Relaxed point defects in BaNd2S4 (I-42d)

Each is one defect in a periodic cell, named by the atoms that it adds and removes. Nearby atoms may have rearranged, and its site needn't be the most stable one. Unless it was free, the lattice is the bulk crystal's, which may come from another functional.

Ba in place of one Nd atom (Ba17Nd31S64, charge -1), relaxed in r2SCAN:
112
Lattice="8.8573 8.8573 -8.8505 8.8573 8.8573 8.8505 8.8573 -8.8573 -8.8505" pbc="T T T"
S 18.3 1.449 -14.848
Nd 15.485 1.043 -14.362
S 13.952 -1.482 -13.857
Ba 13.285 4.429 -13.272
S 16.219 3.744 -12.696
Nd 18.801 2.183 -12.164
S 16.223 0.666 -11.627
Ba 13.283 0.014 -11.063
S 13.962 -2.919 -10.483
S 12.613 2.94 -10.486
S 13.987 5.91 -10.496
S 22.821 5.922 -10.49
Nd 11.069 -3.343 -9.986
Nd 15.512 3.356 -9.962
Nd 19.935 5.474 -9.966
Nd 11.083 5.49 -9.924
S 9.523 2.94 -9.437
S 18.402 2.922 -9.428
S 17.054 5.907 -9.433
Ba 17.735 8.844 -8.858
S 11.794 -0.597 -8.302
S 14.801 0.68 -8.267
S 11.759 7.968 -8.314
S 20.661 8.182 -8.264
Nd 14.341 -2.201 -7.737
Nd 12.25 2.213 -7.743
Nd 14.341 6.625 -7.75
Nd 23.208 6.648 -7.748
S 11.758 -3.543 -7.172
S 14.8 3.745 -7.219
S 11.794 5.022 -7.183
S 20.651 5.112 -7.227
Ba 8.862 -4.435 -6.638
Ba 8.851 4.411 -6.636
Ba 17.721 4.434 -6.643
S 8.172 -1.503 -6.06
S 18.403 1.502 -6.059
S 8.165 7.336 -6.055
S 17.037 7.364 -6.056
S 18.372 10.348 -6.054
S 9.524 1.485 -6.05
Nd 11.083 -1.065 -5.561
Nd 6.641 1.051 -5.523
Nd 15.512 1.068 -5.523
Nd 11.068 7.768 -5.499
Nd 19.915 7.802 -5.527
Nd 15.467 9.904 -5.54
S 5.105 -1.497 -4.997
S 13.987 -1.485 -4.99
S 12.614 1.485 -5.001
S 13.961 7.343 -5.003
S 21.443 10.36 -5
S 12.561 10.292 -4.823
Ba 22.143 4.443 -4.464
Ba 13.282 4.411 -4.423
S 16.223 3.759 -3.858
S 19.199 5.147 -3.875
S 10.348 -3.777 -3.839
S 7.354 3.747 -3.838
S 10.344 5.094 -3.849
S 16.222 12.616 -3.843
Nd 7.799 -2.227 -3.318
Nd 9.907 2.204 -3.317
Nd 18.802 2.241 -3.322
Nd 7.79 6.634 -3.308
Nd 16.647 6.648 -3.328
Nd 18.764 11.078 -3.32
S 10.356 -0.691 -2.807
S 7.365 0.666 -2.792
S 16.219 0.68 -2.79
S 10.342 8.134 -2.76
S 19.202 8.188 -2.786
S 16.212 9.535 -2.797
Ba 4.425 0.004 -2.19
Ba 13.286 -0.004 -2.214
Ba 13.286 8.84 -2.172
S 3.702 2.989 -1.813
S 12.585 2.922 -1.636
S 13.952 5.906 -1.63
S 12.62 11.801 -1.611
Nd 6.609 3.378 -1.094
Nd 15.484 3.381 -1.123
Nd 11.058 5.48 -1.108
Nd 15.497 12.232 -1.112
S 9.514 2.934 -0.582
S 18.3 2.976 -0.639
S 8.181 5.918 -0.581
S 17.024 5.946 -0.581
S 17.03 14.786 -0.576
Ba 0.007 0.003 0.002
Ba 8.864 8.847 0.007
Ba 17.708 8.872 0
S 5.979 0.606 0.576
S 14.781 0.678 0.584
S 11.795 8.17 0.592
S 14.778 9.53 0.592
Ba 3.249 2.213 1.107
Nd 12.228 2.212 1.107
Nd 14.351 6.634 1.112
Nd 12.22 11.07 1.107
S 14.781 3.747 1.632
S 5.979 3.819 1.639
S 11.804 5.1 1.629
S 14.778 12.61 1.623
Ba 8.878 4.437 2.223
S 8.195 7.375 2.797
Nd 11.076 7.807 3.331
S 12.621 10.339 3.825
Ba 4.424 4.42 4.404
S 10.356 5.116 5.022
Nd 7.799 6.651 5.532
S 10.348 8.201 6.055
